Relaxed surfaces of ZrW2O8 (P213)

Miller indices refer to the conventional cell with roughly a = 9.2 Å. A slab's termination, or an adsorbate's site, needn't be the most stable one. Unless it was free, the lattice is the bulk crystal's, which may come from another functional.

A (111) slab (96 O, 24 W and 12 Zr atoms), relaxed in r2SCAN with the first 60 atoms held:
132
Lattice="13.0242 0 0 6.5121 11.2793 0 0 0 32.7673" pbc="T T F"
O 12.033 3.251 12.817
O 17.217 8.796 12.817
O 9.823 10.512 12.817
W 8.47 1.13 13.237
W 3.256 3.379 13.237
W 7.81 6.77 13.237
O 13.024 7.52 13.622
O 3.256 1.743 13.815
O 9.886 1.948 13.815
O 6.394 7.588 13.815
O 7.538 0.516 14.633
W 11.834 3.073 14.61
O 3.19 4.493 14.633
O 8.809 6.27 14.633
W 17.47 8.712 14.61
W 9.768 10.773 14.61
O 6.512 3.76 14.84
O 13.233 3.88 15.181
O 9.768 9.159 15.181
O 16.072 9.52 15.181
O 1.689 0.106 15.286
O 12.088 1.41 15.286
O 5.759 9.763 15.286
O 4.768 0.138 15.376
O 10.521 4.06 15.376
O 4.247 7.081 15.376
W 13.024 7.52 15.357
O 14.453 6.618 15.942
O 11.529 6.733 15.942
O 13.091 9.208 15.942
Zr 16.259 5.628 16.417
Zr 9.768 5.664 16.417
Zr 13.045 11.267 16.417
Zr 0 0 16.451
W 6.512 3.76 16.553
O 6.457 1.982 16.905
O 8.079 4.601 16.905
O 5 4.696 16.905
O 15.254 4.122 17.509
O 8.967 7.287 17.509
O 14.852 11.15 17.509
O 13.826 1.571 17.617
O 7.472 9.8 17.617
O 17.775 11.188 17.617
O 10.705 5.036 18.134
O 16.335 6.753 18.134
O 12.033 10.77 18.134
W 14.322 3.01 18.554
W 8.47 8.65 18.554
W 16.28 10.899 18.554
O 6.512 3.76 18.939
O 12.906 3.828 19.132
O 16.28 9.263 19.132
O 9.886 9.468 19.132
W 10.958 4.953 19.927
W 16.28 7.014 19.927
W 11.834 10.592 19.927
O 9.702 0.734 19.95
O 2.297 2.511 19.95
O 7.538 8.035 19.95
O 4.302 1.234 7.67
O 9.804 3.109 7.67
O 5.43 6.936 7.67
O 0 0 8.309
O 13.024 7.52 9.032
W 4.261 1.258 9.372
W 9.804 3.061 9.372
W 5.471 6.96 9.372
O 9.826 1.399 9.865
O 2.811 2.07 9.865
O 6.899 7.81 9.865
W 0 0 10.001
O 5.705 2.208 10.02
O 8.26 3.837 10.02
O 11.363 3.873 10.018
O 5.572 5.235 10.02
O 17.013 7.904 10.018
O 10.697 10.782 10.018
O 13.104 1.712 10.588
O 7.955 10.354 10.588
O 18.013 10.492 10.588
W 13.024 7.52 10.722
Zr 6.512 3.76 11.027
O 13.205 5.755 11.145
O 11.406 8.245 11.145
O 14.462 8.558 11.145
Zr 12.996 3.681 11.15
Zr 16.363 9.414 11.15
Zr 9.714 9.463 11.15
O 14.838 3.647 12.196
O 8.764 7.885 12.196
O 15.471 11.026 12.196
O 7.471 2.273 12.32
O 4.745 3.672 12.32
O 7.32 5.334 12.32
O 0 0 20.134
O 3.936 0.302 20.531
O 10.794 3.258 20.531
O 12.314 5.993 20.523
O 4.805 7.719 20.531
O 14.701 7.668 20.523
O 12.057 8.898 20.523
W 6.512 3.76 20.636
O 6.679 0.107 20.663
O 3.265 5.442 20.663
O 9.592 5.731 20.663
O 5.033 2.894 21.11
O 8.001 2.912 21.11
O 6.502 5.473 21.11
W 0 0 21.837
Zr 3.4 1.848 21.795
Zr 9.724 2.021 21.795
Zr 6.412 7.411 21.795
Zr 13.024 7.52 21.831
O 1.553 0.837 22.311
O 11.523 0.927 22.311
O 6.46 9.516 22.311
O 8.31 0.842 22.755
O 3.086 3.661 22.755
O 14.577 6.371 22.778
O 11.253 6.749 22.778
O 8.14 6.776 22.755
O 13.242 9.439 22.778
O 5.094 0.815 22.851
O 9.771 4.004 22.851
O 4.671 6.46 22.851
W 16.154 5.488 23.151
W 9.7 5.825 23.151
W 13.219 11.246 23.151
O 16.124 5.436 24.842
O 9.67 5.876 24.842
O 13.278 11.246 24.842

A (110) slab (96 O, 24 W and 12 Zr atoms), relaxed in r2SCAN with the first 56 atoms held:
132
Lattice="9.2095 0 0 0 13.0242 0 0 0 38.029" pbc="T T F"
O 0.332 6.446 14.932
O 2.822 4.685 15.09
O 2.916 1.761 15.156
W 7.825 6.512 15.429
O 6.387 10.728 15.559
O 7.478 2.265 15.697
O 2.873 7.503 15.82
O 1.783 12.065 15.958
W 3.22 3.256 16.088
O 7.427 5.084 16.427
O 7.521 8.007 16.36
O 4.936 3.323 16.585
O 4.457 0 17.178
O 8.878 10.57 17.32
Zr 6.892 3.277 17.386
O 4.752 6.303 17.386
W 3.763 7.702 17.386
O 5.012 9.015 17.441
O 2.386 9.65 17.386
Zr 6.922 9.768 17.366
W 1.384 11.066 17.386
O 2.219 3.256 17.505
O 8.803 3.201 18.139
O 6.414 1.512 18.323
O 6.336 11.457 18.378
W 5.446 0 18.576
O 2.796 7.449 18.898
O 1.689 11.998 18.882
O 6.293 4.282 19.147
O 7.401 8.832 19.131
W 0.841 3.256 19.453
O 1.809 1.744 19.706
O 1.731 4.823 19.651
O 4.198 0.055 19.89
O 6.823 0 20.524
W 5.989 5.214 20.643
O 6.991 6.63 20.643
O 0.407 7.265 20.588
W 8.368 8.578 20.643
O 0.148 9.977 20.643
Zr 2.288 13.003 20.643
O 4.273 5.711 20.709
Zr 2.317 6.512 20.664
O 9.062 3.256 20.851
O 0.332 12.958 21.444
O 2.822 11.197 21.602
O 2.916 8.273 21.669
W 7.825 0 21.941
O 6.387 4.216 22.071
O 7.478 8.777 22.209
O 2.873 0.991 22.332
O 1.783 5.553 22.47
W 3.22 9.768 22.6
O 7.521 1.495 22.873
O 7.427 11.596 22.939
O 4.936 9.835 23.097
O 7.036 12.615 8.02
O 2.478 1.374 9.394
O 1.794 5.001 9.667
W 6.593 12.726 9.652
O 5.901 10.847 9.777
O 7.013 1.516 9.947
O 4.785 0.192 10.213
O 4.299 6.824 10.53
W 3.514 1.447 10.737
O 4.748 2.81 10.721
O 8.688 3.887 10.848
O 7.848 12.034 10.796
Zr 6.757 3.185 10.993
W 1.227 4.352 11.127
Zr 7.025 10.103 11.116
O 9.091 9.629 11.353
O 2.228 2.932 11.525
O 6.209 5.145 11.524
O 6.397 8.189 11.632
W 5.349 6.701 11.852
O 2.952 0.592 12.29
O 1.505 5.59 12.43
O 7.045 2.32 12.746
O 6.031 10.844 12.718
W 0.734 9.739 12.938
O 1.804 8.334 13.229
O 1.648 11.274 13.166
O 4.169 6.643 13.25
O 0.361 0.805 13.993
O 9.182 3.49 13.951
O 6.846 6.523 13.998
Zr 2.266 0.022 14.086
W 8.256 2.056 14.096
Zr 2.297 6.487 14.095
O 8.688 9.715 14.109
O 6.945 0.139 14.173
W 5.89 11.782 14.233
O 4.193 12.259 14.409
O 8.798 4.022 23.62
W 1.285 4.498 23.796
W 3.651 1.2 23.933
O 2.341 3.117 23.856
Zr 6.871 3.234 23.943
O 4.083 6.565 23.92
Zr 6.902 9.793 23.934
O 4.966 2.451 24.036
O 2.241 9.757 24.031
O 4.577 12.79 24.078
O 6.409 7.947 24.8
O 8.774 9.638 24.779
O 6.252 5.007 24.863
W 5.339 6.541 25.091
O 2.44 0.936 25.283
O 1.426 5.437 25.311
O 6.11 10.69 25.599
O 7.557 2.664 25.739
W 0.744 9.579 26.177
O 1.792 8.091 26.397
O 6.833 0.324 26.504
O 1.604 11.136 26.505
O 4.486 6.652 26.676
Zr 2.421 6.177 26.914
W 5.832 11.928 26.902
Zr 2.153 0.071 27.036
O 3.243 4.246 27.233
O 4.083 12.393 27.181
O 0.143 0.446 27.308
W 8.119 1.809 27.292
O 8.903 9.456 27.499
O 0.18 3.064 27.816
O 2.408 1.74 28.082
O 1.296 5.433 28.252
W 1.988 3.555 28.377
O 6.399 11.28 28.362
O 7.083 1.882 28.635
O 2.432 3.666 30.009

A (221) slab (128 O, 32 W and 16 Zr atoms), relaxed in r2SCAN with the first 119 atoms held:
176
Lattice="13.0242 0 0 6.5121 19.5363 0 0 0 32.146" pbc="T T F"
W 8.47 5.647 11.938
O 3.311 3.707 12.051
O 2.23 1.005 12.165
W 13.024 12.372 12.239
Zr 13.045 16.266 12.239
O 12.969 18.318 12.166
O 9.886 6.591 12.272
O 13.091 14.155 12.343
Zr 6.512 16.287 12.269
O 4.247 11.955 12.377
O 10.705 2.055 12.518
W 11.834 7.89 12.731
O 6.512 8.613 12.766
O 14.453 11.663 13.048
O 11.529 11.774 13.016
O 7.314 18.116 12.964
O 13.233 8.822 13.061
O 10.521 9.048 13.199
O 14.852 16.45 13.322
O 7.538 5.435 13.449
O 17.775 16.517 13.416
W 1.298 0.22 13.473
O 6.512 1.046 13.64
W 3.256 4.446 13.705
O 12.906 1.164 13.807
O 12.088 6.474 13.834
Zr 16.259 10.84 13.774
Zr 9.768 10.874 13.764
O 7.472 15.181 13.794
O 12.033 16.256 14.027
O 14.714 5.219 14.189
W 10.958 2.463 14.266
O 4.768 5.273 14.267
W 6.512 9.079 14.414
O 8.967 12.734 14.373
W 16.28 16.493 14.396
O 8.079 9.985 14.523
O 5 10.076 14.497
O 9.56 3.395 14.596
O 12.271 3.658 14.631
O 3.256 3.047 14.694
O 2.297 0.119 14.953
W 8.47 14.329 15.008
O 16.335 12.39 15.121
O 6.457 7.465 15.236
O 15.254 9.688 15.235
W 6.512 1.518 15.309
Zr 6.533 5.413 15.309
Zr 13.024 5.434 15.339
O 9.886 15.274 15.342
O 10.759 1.102 15.447
O 6.579 3.302 15.413
O 16.28 15.077 15.398
O 16.214 17.946 15.436
O 10.705 10.738 15.588
W 11.834 16.572 15.801
O 6.512 17.296 15.836
O 13.826 7.263 16.034
O 7.941 0.81 16.118
O 5.017 0.921 16.086
O 13.233 17.505 16.131
O 10.521 17.731 16.269
O 8.34 5.597 16.392
O 11.263 5.663 16.486
W 14.322 8.903 16.543
O 7.538 14.118 16.519
O 6.512 9.729 16.71
Zr 3.256 0.021 16.834
W 16.28 13.129 16.775
Zr 16.259 19.522 16.844
O 13.984 4.328 16.864
O 12.906 9.847 16.877
O 12.088 15.156 16.904
O 5.521 5.402 17.097
W 10.958 11.146 17.336
O 14.714 13.902 17.259
O 4.768 13.956 17.336
O 2.455 1.88 17.443
W 9.768 5.64 17.466
W 6.512 17.762 17.484
O 8.079 18.667 17.593
O 18.024 18.759 17.567
O 9.56 12.078 17.666
O 12.271 12.341 17.7
O 16.28 11.73 17.764
O 15.321 8.802 18.023
W 1.958 3.476 18.078
O 9.823 1.536 18.191
O 6.457 16.148 18.306
O 15.254 18.371 18.305
O 3.374 4.42 18.412
W 6.512 10.201 18.379
Zr 6.533 14.096 18.379
Zr 13.024 14.117 18.409
O 9.768 4.223 18.468
O 9.702 7.092 18.506
O 10.759 9.784 18.516
O 6.579 11.984 18.483
O 10.705 19.42 18.658
W 5.322 5.719 18.871
O 13.024 6.443 18.905
O 13.826 15.945 19.103
O 6.721 6.651 19.201
O 7.941 9.493 19.187
O 5.017 9.603 19.156
O 4.009 6.878 19.339
O 8.34 14.28 19.462
O 14.05 3.264 19.589
O 11.263 14.346 19.556
W 14.322 17.585 19.613
W 9.768 2.275 19.845
Zr 3.256 8.704 19.904
Zr 9.747 8.669 19.914
O 13.984 13.01 19.934
O 12.906 18.53 19.947
O 5.576 4.303 19.974
O 8.201 3.048 20.329
W 4.446 0.292 20.406
O 11.28 3.103 20.406
O 13.405 3.066 7.754
O 17.388 17.801 8.239
O 12.742 0.305 9.037
O 9.71 14.76 9.144
O 2.059 1.319 9.214
W 13.319 2.223 9.216
O 17.334 12.941 9.635
W 17.981 18.659 9.58
O 13.038 19.216 9.6
O 11.531 2.511 9.766
O 10.152 0.156 10.238
O 1.13 3.193 10.517
O 13.028 11.92 10.601
Zr 2.975 2.128 10.707
Zr 9.807 2.223 10.785
O 7.496 6.464 10.798
W 9.796 15.187 10.791
O 18.615 17.503 10.823
O 4.877 1.311 11.048
O 12.012 7.551 11.055
O 11.412 16.098 11.108
W 6.433 0.333 11.16
O 7.905 1.383 11.194
O 9.034 4.021 11.153
O 8.279 16.134 11.248
W 17.3 13.453 11.261
O 15.855 14.38 11.504
O 5.72 14.56 11.587
O 9.795 13.726 11.724
O 16.98 13.251 20.014
O 9.871 11.806 20.416
W 9.815 13.57 20.352
W 12.998 7.024 20.521
O 15.784 10.512 20.499
W 15.574 12.4 20.629
O 11.571 8.131 20.713
O 9.777 0.898 20.838
O 14.599 7.826 20.8
O 5.83 1.42 20.903
O 3.164 1.523 20.886
O 15.298 17.451 21.016
Zr 13.101 3.489 21.339
O 8.541 7.818 21.272
Zr 6.391 3.326 21.433
O 5.48 7.786 21.493
O 10.594 18.562 21.471
O 12.716 5.603 21.563
O 9.736 14.124 21.963
O 0.91 1.98 22.092
O 1.932 4.262 22.14
O 6.965 5.236 22.079
W 6.993 7.089 22.069
O 15.514 12.709 22.299
O 4.576 3.235 22.358
W 2.787 2.694 22.46
O 7.112 7.535 23.702
O 2.74 2.252 24.095

A (210) slab (96 O, 24 W and 12 Zr atoms), relaxed in r2SCAN with the first 70 atoms held:
132
Lattice="9.2095 0 0 0 20.5931 0 0 0 29.7017" pbc="T T F"
O 1.689 0.613 11.826
Zr 6.892 5.168 11.769
Zr 2.317 15.438 11.782
O 6.991 15.557 11.799
W 5.446 1.683 11.861
O 2.219 5.111 11.874
O 0.407 16.176 11.948
O 6.414 3.198 12.099
O 7.521 9.98 12.291
O 6.387 12.814 12.391
W 8.368 17.405 12.415
O 8.803 4.858 12.459
O 4.752 8.039 12.726
O 0.148 18.732 12.858
O 4.198 1.32 13.124
W 3.763 9.366 13.168
O 1.783 13.957 13.192
O 2.916 16.791 13.292
O 1.809 2.98 13.484
O 5.012 10.595 13.635
O 6.823 1.067 13.709
W 0.841 4.495 13.722
Zr 2.288 1.01 13.815
O 6.293 5.565 13.757
O 2.386 11.214 13.784
Zr 6.922 11.333 13.801
O 8.878 12.108 14.012
O 7.478 17.098 13.964
W 1.384 12.558 14.232
O 2.822 19.586 14.154
O 1.731 5.918 14.406
O 2.796 8.647 14.522
O 0.332 0.713 14.56
W 3.22 17.915 14.649
O 4.457 14.481 14.653
O 9.062 4.053 15.049
W 7.825 0.619 15.053
O 4.936 17.821 15.141
O 7.401 9.886 15.18
O 6.336 12.615 15.296
W 5.989 5.976 15.47
O 7.427 19.541 15.548
O 2.873 1.436 15.737
O 4.273 6.426 15.69
Zr 2.317 7.201 15.9
O 6.991 7.32 15.918
O 1.689 12.969 15.945
Zr 6.892 17.524 15.887
W 5.446 14.039 15.98
O 2.219 17.467 15.993
O 0.407 7.939 16.067
O 6.414 15.553 16.217
O 7.521 1.743 16.41
O 6.387 4.577 16.51
W 8.368 9.168 16.534
O 8.803 17.214 16.577
O 4.752 20.395 16.844
O 0.148 10.494 16.976
O 4.198 13.676 17.243
W 3.763 1.129 17.286
O 1.783 5.719 17.311
O 2.916 8.554 17.411
O 1.809 15.336 17.603
O 5.012 2.357 17.754
O 6.823 13.423 17.828
W 0.841 16.851 17.841
O 2.386 2.977 17.902
Zr 6.922 3.096 17.92
Zr 2.288 13.366 17.933
O 6.293 17.921 17.876
O 3.442 17.285 7.671
O 0.095 12.685 8.374
O 2.425 10.968 8.87
O 1.842 1.345 9.092
O 5.363 19.054 9.079
O 2.873 4.859 9.201
W 4.004 17.6 9.246
W 1.301 12.348 9.521
O 5.228 16.422 9.548
O 9.03 20.045 9.632
O 6.238 13.7 9.734
O 6.317 9.244 9.812
O 2.767 19.38 9.785
Zr 7.032 19.563 9.864
O 9.155 8.771 9.999
Zr 1.87 9.413 10.01
W 1.531 0.019 10.108
O 2.692 7.509 10.127
O 1.823 13.861 10.331
O 2.75 16.83 10.427
O 4.488 2.103 10.524
W 3.223 5.774 10.585
O 0.661 11.181 10.722
O 5.038 5.5 10.936
W 7.566 8.846 10.894
O 7.311 18.102 11.089
O 6.46 0.333 11.154
W 5.935 14.235 11.329
O 7.356 7.113 11.369
O 2.871 9.774 11.641
O 4.172 14.622 11.634
O 8.777 3.912 18.068
O 7.476 8.759 18.061
O 2.751 11.421 18.332
W 1.33 4.299 18.373
O 1.855 18.201 18.547
O 2.706 0.432 18.613
W 2.961 9.687 18.807
O 0.433 13.034 18.765
O 5.265 7.353 18.98
W 7.828 12.76 19.117
O 9.093 16.431 19.177
O 7.355 1.704 19.275
O 6.428 4.673 19.37
O 7.297 11.025 19.575
W 6.136 18.515 19.594
Zr 6.475 9.121 19.691
O 4.55 9.763 19.703
Zr 2.427 19.564 19.837
O 1.712 9.29 19.89
O 7.372 19.747 19.917
O 1.633 4.834 19.968
O 4.425 19.082 20.07
O 0.623 2.112 20.154
W 5.906 6.186 20.18
W 8.609 0.934 20.455
O 7.478 13.675 20.501
O 6.447 17.189 20.61
O 0.758 20.073 20.622
O 7.03 7.566 20.832
O 4.7 5.849 21.328
O 8.047 1.248 22.031

A (211) slab (96 O, 24 W and 12 Zr atoms), relaxed in r2SCAN with the first 82 atoms held:
132
Lattice="13.0242 0 0 0 15.9513 0 0 0 30.3372" pbc="T T F"
O 7.472 12.83 11.788
O 1.827 14.139 12.136
O 12.969 0.38 12.27
W 8.47 11.434 12.288
O 4.751 14.139 12.251
W 10.958 7.49 12.35
W 0 2.173 12.531
O 10.759 5.697 12.528
O 12.033 13.572 12.599
W 6.512 6.116 12.656
O 7.314 15.706 12.805
O 7.941 5.071 12.908
O 5.017 5.18 12.946
Zr 3.256 4.014 13.037
Zr 9.747 3.979 13.025
O 3.256 7.72 13.037
W 3.256 9.433 13.037
O 3.256 11.819 13.037
W 3.256 13.554 13.037
O 1.567 2.849 13.143
O 9.886 12.012 13.106
O 11.512 2.938 13.175
O 9.56 8.061 13.158
O 12.271 8.255 13.338
O 7.538 10.388 13.399
O 8.742 2.196 13.553
O 6.579 7.513 13.771
O 1.689 9.785 13.879
O 4.768 9.785 13.973
W 7.81 0.799 14.168
W 11.834 12.807 14.23
O 12.088 11.014 14.313
O 4.192 2.849 14.447
O 2.455 5.18 14.608
O 6.512 13.378 14.676
O 3.19 14.139 14.725
O 0 1.378 14.781
Zr 0 9.296 14.941
Zr 6.533 9.296 14.905
O 6.394 1.378 14.985
O 9.823 4.467 15.02
O 0.209 13.378 15.038
O 10.521 13.483 15.281
O 8.809 15.814 15.318
O 0.96 7.513 15.548
O 8.34 8.822 15.895
W 1.958 6.116 16.048
O 11.263 8.822 16.011
O 6.457 11.014 16.03
W 4.446 2.173 16.11
O 4.247 0.38 16.288
W 6.512 12.807 16.291
W 0 0.799 16.416
O 5.521 8.255 16.359
O 0.801 10.388 16.565
O 1.429 15.706 16.667
O 11.529 15.814 16.706
O 9.768 2.403 16.797
W 9.768 4.116 16.797
O 9.768 6.501 16.797
W 9.768 8.236 16.797
Zr 3.235 14.614 16.785
Zr 9.768 14.648 16.797
O 3.047 2.744 16.917
O 3.374 6.695 16.865
O 8.079 13.483 16.903
O 5 13.572 16.935
O 5.759 2.938 17.098
O 1.026 5.071 17.159
O 2.23 12.83 17.313
O 0.067 2.196 17.531
O 8.201 4.467 17.638
O 11.28 4.467 17.733
W 1.298 11.434 17.927
W 5.322 7.49 17.99
O 5.576 5.697 18.073
O 10.705 13.483 18.207
O 0 8.061 18.436
O 8.967 15.814 18.368
O 9.702 8.822 18.485
O 6.512 12.012 18.54
Zr 0.021 3.979 18.665
O 9.839 0.699 8.341
O 5.398 2.666 9.022
W 9.904 0.046 9.908
O 11.519 15.007 10.078
O 8.33 15.083 10.233
O 5.524 0.236 10.587
W 5.385 2.095 10.627
O 10.988 7.985 10.705
O 0.031 2.705 10.92
O 8.94 10.594 10.873
O 10.026 1.366 11.027
O 6.508 6.659 11.045
Zr 6.65 14.624 11.323
O 6.815 2.672 11.405
O 3.297 9.861 11.361
Zr 12.984 14.643 11.36
O 3.913 2.863 11.52
O 3.17 0.436 18.705
Zr 6.457 3.885 18.846
O 3.844 8.249 18.758
O 12.923 11.983 18.761
O 6.654 8.057 18.934
O 2.327 10.54 19.142
O 10.728 2.167 19.409
O 7.747 2.477 19.426
W 9.198 1.296 19.518
O 1.611 3.049 19.482
O 4.679 2.963 19.494
W 3.142 1.962 19.639
W 10.359 12.654 19.823
O 0.058 5.688 19.899
O 8.617 12.698 20.03
W 0.052 7.521 20.054
O 10.631 10.846 20.213
W 6.658 11.567 20.226
O 6.624 5.338 20.427
Zr 3.575 9.237 20.38
O 5.052 10.527 20.416
Zr 9.582 9.149 20.451
O 7.955 10.286 20.715
O 11.525 8.105 20.792
O 1.584 8.216 20.762
O 9.145 0.64 21.085
O 11.048 13.584 21.07
O 8.278 7.676 21.175
O 5.018 7.853 21.162
O 3.106 1.473 21.261
W 6.615 6.904 21.338
O 6.256 12.827 21.299
O 6.573 6.438 22.964

A (311) slab (128 O, 32 W and 16 Zr atoms), relaxed in r2SCAN with the first 112 atoms held:
176
Lattice="13.0242 0 0 6.5121 21.5982 0 0 0 30.2776" pbc="T T F"
O 9.768 10.548 11.668
O 6.721 0.063 11.846
O 16.072 10.862 11.846
O 8.34 17.025 11.897
W 9.768 12.234 11.966
O 11.263 17.005 12.011
O 4.009 0.124 12.104
O 5.759 11.022 12.057
O 10.705 5.505 12.208
O 6.512 3.998 12.28
O 5.521 16.387 12.255
O 13.091 10.216 12.354
O 9.768 14.583 12.381
O 6.457 19.16 12.411
O 2.297 2.413 12.546
O 12.906 3.963 12.482
O 14.05 13.112 12.489
O 16.399 14.762 12.482
W 9.768 16.292 12.683
O 8.967 7.773 12.772
O 13.826 18.451 12.829
O 8.201 12.434 12.856
O 11.28 12.417 12.949
W 6.512 20.881 12.981
O 3.311 6.999 13.054
O 5.576 13.569 13.498
O 10.759 2.753 13.591
W 10.958 4.55 13.728
W 5.322 15.349 13.728
O 8.079 21.44 13.701
O 18.024 21.522 13.748
Zr 3.256 1.007 13.799
Zr 9.747 0.975 13.781
W 6.512 3.144 13.79
Zr 6.512 11.768 13.817
Zr 13.045 11.775 13.781
O 7.941 2.071 13.856
O 5.017 2.172 13.912
O 15.254 20.725 13.991
O 7.472 9.906 14.104
O 13.024 15.834 14.267
O 3.256 4.657 14.445
W 8.47 8.444 14.353
O 9.702 16.574 14.447
W 14.322 19.243 14.353
O 9.56 4.972 14.622
O 6.721 15.771 14.622
W 3.256 6.344 14.743
O 14.852 11.135 14.674
O 12.271 5.132 14.834
O 4.751 11.114 14.787
O 17.033 15.832 14.881
O 12.033 10.496 15.032
O 10.705 21.213 14.985
O 6.579 4.325 15.131
O 6.512 19.706 15.057
O 3.256 8.693 15.158
O 12.969 13.27 15.188
O 7.538 7.222 15.266
O 9.886 8.871 15.259
O 15.321 18.121 15.322
O 12.906 19.67 15.259
O 2.455 1.882 15.549
W 3.256 10.401 15.46
O 14.714 6.543 15.632
O 7.314 12.561 15.606
O 4.768 6.527 15.726
O 9.823 1.109 15.83
W 13.024 14.99 15.757
O 12.088 7.678 16.274
O 10.759 18.461 16.368
W 11.834 9.459 16.505
O 14.591 15.549 16.478
O 11.512 15.632 16.524
W 10.958 20.258 16.505
Zr 6.533 5.884 16.558
Zr 13.024 5.878 16.594
Zr 9.747 16.683 16.558
Zr 16.28 16.715 16.576
O 7.941 17.779 16.633
W 6.512 18.852 16.567
O 18.041 17.879 16.689
O 8.742 14.835 16.767
O 13.984 4.016 16.881
O 6.512 9.943 17.043
W 1.958 2.554 17.13
W 7.81 13.353 17.13
O 16.214 10.684 17.224
O 16.28 20.365 17.221
O 13.233 9.88 17.399
O 9.56 20.679 17.399
W 9.768 0.453 17.519
O 8.34 5.244 17.451
O 11.263 5.224 17.564
O 12.271 20.84 17.611
O 10.521 9.941 17.657
O 5.521 4.606 17.809
O 13.024 13.816 17.834
O 17.217 15.322 17.762
O 9.768 2.803 17.935
O 6.579 20.033 17.908
O 1.026 1.331 18.042
O 3.374 2.981 18.036
O 6.457 7.38 17.965
O 6.394 13.78 18.036
O 8.809 12.231 18.099
W 9.768 4.511 18.237
O 15.479 17.59 18.326
O 8.201 0.653 18.409
O 13.826 6.671 18.383
O 11.28 0.637 18.503
W 6.512 9.1 18.534
O 6.419 6.649 8.127
O 16.369 20.268 8.639
O 6.867 4.168 9.129
O 5.251 0.409 9.498
O 13.201 10.081 9.526
O 4.452 11.309 9.455
W 6.669 5.797 9.58
O 13.881 2.856 10.106
O 15.442 13.708 10.064
O 18.021 18.316 10.066
W 16.427 19.359 10.071
O 8.374 6.439 10.237
O 14.866 18.391 10.217
O 9.815 12.94 10.389
O 5.08 5.99 10.545
O 4.324 8.609 10.647
O 12.006 19.303 10.629
O 11.588 8.074 10.79
O 14.542 8.009 10.891
W 13.126 9.125 10.919
W 4.437 10.443 10.932
W 11.842 21.152 10.974
O 2.248 5.147 11.106
Zr 3.357 6.885 11.077
Zr 13.149 17.713 11.132
Zr 9.928 7.041 11.222
O 13.883 15.847 11.164
Zr 6.468 17.669 11.217
O 16.538 20.467 11.408
O 13.036 0.074 11.484
W 1.341 3.603 11.56
W 14.948 14.356 11.556
O 9.622 18.13 18.792
Zr 6.579 21.527 19.118
Zr 16.112 10.666 19.222
Zr 9.897 10.871 19.168
W 16.817 14.253 19.229
O 4.122 12.433 19.306
O 5.702 1.647 19.427
W 5.574 3.569 19.359
O 4.998 9.601 19.372
O 8.066 9.685 19.365
O 11.499 11.952 19.443
W 13.141 13.036 19.404
O 15.07 14.235 19.423
Zr 12.96 21.433 19.357
W 13.605 7.891 19.741
O 12.07 8.757 19.679
O 14.435 11.715 19.658
W 15.749 18.803 19.709
O 17.301 19.65 19.705
O 15.082 9.034 19.751
O 9.835 4.823 19.921
O 14.332 20.006 19.878
O 7.083 3.998 20.036
W 9.631 19.458 19.986
O 11.199 20.388 19.993
O 8.113 20.621 20.013
O 4.409 4.118 20.484
O 17.492 14.975 20.614
O 12.724 14.061 20.697
O 15.724 17.881 21.136
O 13.635 7.037 21.213
O 9.57 18.695 21.497
